Relaxed structures: P21/c MoO2(010) on P4/nmm BaHfN2(001)

3 cells of MoO2(010) on 5 of BaHfN2(001), with [001] along [110]; the film is strained by +3.5% and +1.5% in the plane and −3.2% along its normal. The learned potential PET-MAD placed the film on the substrate, for up to three pairs of terminations. DFT then relaxed up to 6 Å on each side of the interface, with the rest of the substrate held and the rest of the film rigid, and the same atoms of each slab alone.

The interface (30 Ba, 30 Hf, 30 Mo, 60 N and 60 O atoms), relaxed in r2SCAN+rVV10:
210
Lattice="4.1228 4.1228 0 -12.3684 8.2456 0 0 0 51.2" pbc="T T F"
Ba 0.004 2.057 6.875
Ba -8.242 6.18 6.875
Ba -4.119 6.18 6.875
Ba 0.004 6.18 6.875
Ba -8.242 10.303 6.875
N -2.068 4.116 7.223
N 2.055 4.116 7.223
N -10.314 8.239 7.223
N -6.191 8.239 7.223
N -2.068 8.239 7.223
Hf -2.062 4.12 9.187
Hf 2.061 4.12 9.187
Hf -10.308 8.243 9.187
Hf -6.185 8.243 9.187
Hf -2.062 8.243 9.187
N -2.06 2.059 9.909
N -4.123 4.122 9.908
N 0 4.122 9.908
N 4.123 4.122 9.908
N -6.183 6.182 9.909
N -2.06 6.182 9.909
N -8.245 8.244 9.908
N -4.123 8.244 9.908
N -10.306 10.305 9.909
N -6.183 10.305 9.909
Hf 0.001 2.061 10.619
Hf -8.244 6.184 10.619
Hf -4.122 6.184 10.619
Hf 0.001 6.184 10.619
Hf -8.244 10.306 10.619
N 0 2.061 12.598
N -8.246 6.184 12.598
N -4.123 6.184 12.598
N 0 6.184 12.598
N -8.246 10.307 12.598
Ba -6.184 4.123 12.815
Ba -2.061 4.123 12.815
Ba 2.061 4.123 12.815
Ba -10.307 8.246 12.815
Ba -6.184 8.246 12.815
Ba 0 2.061 15.347
Ba -8.246 6.184 15.347
Ba -4.123 6.184 15.347
Ba 0 6.184 15.347
Ba -8.246 10.307 15.347
N -6.184 4.123 15.564
N -2.061 4.123 15.564
N 2.061 4.123 15.564
N -10.307 8.246 15.564
N -6.184 8.246 15.564
Hf -6.184 4.123 17.544
Hf -2.061 4.123 17.544
Hf 2.061 4.123 17.544
Hf -10.307 8.246 17.544
Hf -6.184 8.246 17.544
N 0 0 18.259
N -2.061 2.061 18.259
N 2.061 2.061 18.259
N -4.123 4.123 18.259
N 0 4.123 18.259
N -6.184 6.184 18.259
N -2.061 6.184 18.259
N -8.246 8.246 18.259
N -4.123 8.246 18.259
N -6.184 10.307 18.259
Hf 0 2.061 18.974
Hf -8.246 6.184 18.974
Hf -4.123 6.184 18.974
Hf 0 6.184 18.974
Hf -8.246 10.307 18.974
N 0 2.061 20.953
N -8.246 6.184 20.953
N -4.123 6.184 20.953
N 0 6.184 20.953
N -8.246 10.307 20.953
Ba -6.184 4.123 21.171
Ba -2.061 4.123 21.171
Ba 2.061 4.123 21.171
Ba -10.307 8.246 21.171
Ba -6.184 8.246 21.171
Ba 0 2.061 23.703
Ba -8.246 6.184 23.703
Ba -4.123 6.184 23.703
Ba 0 6.184 23.703
Ba -8.246 10.307 23.703
N -6.184 4.123 23.92
N -2.061 4.123 23.92
N 2.061 4.123 23.92
N -10.307 8.246 23.92
N -6.184 8.246 23.92
Hf -6.172 4.135 25.913
Hf -2.064 4.127 25.919
Hf 2.05 4.117 25.912
Hf -10.309 8.245 25.902
Hf -6.174 8.252 25.909
N -8.245 8.252 26.538
N -2.07 2.059 26.578
N 2.053 2.058 26.582
N -4.118 4.137 26.621
N -0.009 4.115 26.611
N 4.113 4.112 26.554
N -6.17 6.196 26.585
N -2.056 6.197 26.579
N -4.11 8.266 26.567
N -6.179 10.314 26.564
Hf -0.006 2.03 27.317
Hf -8.242 6.212 27.309
Hf -4.114 6.223 27.339
Hf -0.001 6.186 27.337
Hf -8.242 10.297 27.303
N 0.026 1.98 29.269
N -8.341 6.234 29.256
N -0.013 6.201 29.293
N -4.132 6.299 29.294
N -8.241 10.309 29.252
Ba -1.989 4.036 29.83
Ba 2.016 3.965 29.815
Ba -6.091 4.17 29.782
Ba -10.32 8.2 29.845
Ba -6.014 8.467 29.997
O 2.518 2.936 32.249
O -0.146 3.688 32.242
O -6.959 10.498 32.237
O -2.963 4.285 32.288
O -5.688 4.905 32.294
O -4.398 9.595 32.329
Mo 1.199 3.421 33.642
Mo -1.468 4.231 33.604
Mo -6.996 5.568 33.607
Mo -8.35 11.089 33.562
Mo -4.284 4.787 33.654
Mo -5.668 10.264 33.664
O 2.846 4.271 34.349
O -2.636 5.669 34.348
O -8.149 7.054 34.295
O 0.247 4.969 34.401
O -5.254 6.351 34.351
O -10.768 7.724 34.356
O -8.753 9.739 34.75
O 0.797 2.019 34.821
O -1.875 2.865 34.767
O -4.684 3.407 34.849
O -3.254 8.374 34.811
O -6.082 8.887 34.857
Mo -1.007 1.432 35.89
Mo 0.747 6.264 35.944
Mo -2.382 6.929 35.905
Mo -4.763 7.629 35.947
Mo -7.891 8.309 35.887
Mo -10.258 9.013 35.927
O -1.024 5.633 36.811
O -6.534 6.997 36.797
O -12.02 8.38 36.804
O 1.587 4.799 36.935
O -3.918 6.166 36.93
O -9.42 7.541 36.917
O -0.464 2.751 37.172
O -5.963 4.117 37.186
O -7.343 9.616 37.177
O -3.081 3.583 37.258
O -4.464 9.069 37.261
O -9.959 10.449 37.25
Mo -1.316 4.218 38.203
Mo -6.813 5.593 38.203
Mo -8.187 11.09 38.203
Mo 1.056 3.443 38.279
Mo -4.441 4.817 38.279
Mo -5.816 10.315 38.279
O 2.827 4.064 39.239
O -2.67 5.438 39.239
O -8.167 6.812 39.239
O 0.204 4.901 39.321
O -5.293 6.275 39.321
O -10.79 7.649 39.321
O -1.843 2.854 39.543
O -3.217 8.351 39.543
O -8.714 9.725 39.543
O 0.754 2.011 39.65
O -4.743 3.385 39.65
O -6.117 8.882 39.65
Mo -1 1.391 40.539
Mo -2.374 6.889 40.539
Mo -7.872 8.263 40.539
Mo 0.738 6.256 40.596
Mo -4.759 7.63 40.596
Mo -10.256 9.004 40.596
O -1.009 5.659 41.626
O -6.506 7.034 41.626
O -12.004 8.408 41.626
O 1.59 4.834 41.71
O -3.907 6.209 41.71
O -9.404 7.583 41.71
O -0.489 2.726 41.994
O -5.986 4.1 41.994
O -7.361 9.597 41.994
O -3.113 3.504 42.058
O -4.487 9.001 42.058
O -9.984 10.376 42.058
Mo -1.403 4.283 42.83
Mo -6.9 5.657 42.83
Mo -8.274 11.154 42.83
Mo 1.105 3.512 42.936
Mo -4.392 4.886 42.936
Mo -5.766 10.383 42.936
O 2.749 3.689 43.958
O -2.748 5.064 43.958
O -8.245 6.438 43.958
O -0.177 3.967 44.266
O -5.674 5.341 44.266
O -7.049 10.838 44.266

The strained slab of P21/c MoO2(010) alone (30 Mo and 60 O atoms), relaxed in r2SCAN+rVV10:
90
Lattice="4.1228 4.1228 0 -12.3684 8.2456 0 0 0 25.6" pbc="T T F"
O 2.508 2.841 6.934
O -0.142 3.663 6.866
O -2.989 4.214 6.935
O -5.639 5.038 6.866
O -4.364 9.711 6.935
O -7.013 10.534 6.866
Mo -1.456 4.297 8.141
Mo -6.954 5.672 8.14
Mo -8.328 11.169 8.141
Mo 1.199 3.49 8.211
Mo -4.298 4.865 8.211
Mo -5.673 10.362 8.211
O 2.86 4.364 8.9
O 0.253 5.07 8.933
O -2.637 5.739 8.9
O -5.244 6.445 8.933
O -8.134 7.113 8.9
O -10.741 7.819 8.933
O 0.806 2.117 9.427
O -1.86 2.983 9.36
O -4.691 3.492 9.427
O -3.235 8.48 9.36
O -6.065 8.989 9.427
O -8.732 9.854 9.36
Mo -1.007 1.518 10.452
Mo 0.747 6.348 10.495
Mo -2.381 7.015 10.452
Mo -4.75 7.722 10.495
Mo -7.878 8.389 10.452
Mo -10.247 9.096 10.495
O -1.024 5.705 11.361
O -6.521 7.08 11.361
O -12.018 8.454 11.361
O 1.585 4.877 11.482
O -3.912 6.251 11.482
O -9.409 7.625 11.482
O -0.461 2.826 11.74
O -5.958 4.201 11.74
O -7.333 9.698 11.74
O -3.081 3.66 11.819
O -4.456 9.157 11.819
O -9.953 10.531 11.819
Mo 1.061 3.526 12.837
Mo -1.31 4.301 12.761
Mo -4.436 4.9 12.837
Mo -6.807 5.675 12.761
Mo -5.81 10.397 12.837
Mo -8.181 11.172 12.761
O 2.833 4.146 13.797
O -2.664 5.521 13.797
O -8.161 6.895 13.797
O 0.21 4.983 13.879
O -5.287 6.357 13.879
O -10.784 7.732 13.879
O -1.837 2.936 14.101
O -3.211 8.433 14.101
O -8.708 9.808 14.101
O 0.76 2.093 14.209
O -4.737 3.468 14.209
O -6.112 8.965 14.209
Mo -0.995 1.474 15.097
Mo -2.369 6.971 15.097
Mo -7.866 8.345 15.097
Mo 0.743 6.338 15.154
Mo -4.754 7.712 15.154
Mo -10.251 9.087 15.154
O -1.004 5.742 16.184
O -6.501 7.116 16.184
O -11.998 8.49 16.184
O 1.596 4.917 16.268
O -3.901 6.291 16.268
O -9.398 7.665 16.268
O -0.484 2.808 16.552
O -3.107 3.587 16.616
O -5.981 4.183 16.552
O -4.481 9.084 16.616
O -7.355 9.68 16.552
O -9.979 10.458 16.616
Mo -1.397 4.365 17.389
Mo -6.894 5.739 17.389
Mo -8.268 11.236 17.389
Mo 1.111 3.594 17.494
Mo -4.386 4.968 17.494
Mo -5.761 10.466 17.494
O 2.754 3.772 18.516
O -2.743 5.146 18.516
O -8.24 6.52 18.516
O -0.172 4.049 18.824
O -5.669 5.423 18.824
O -7.043 10.92 18.824
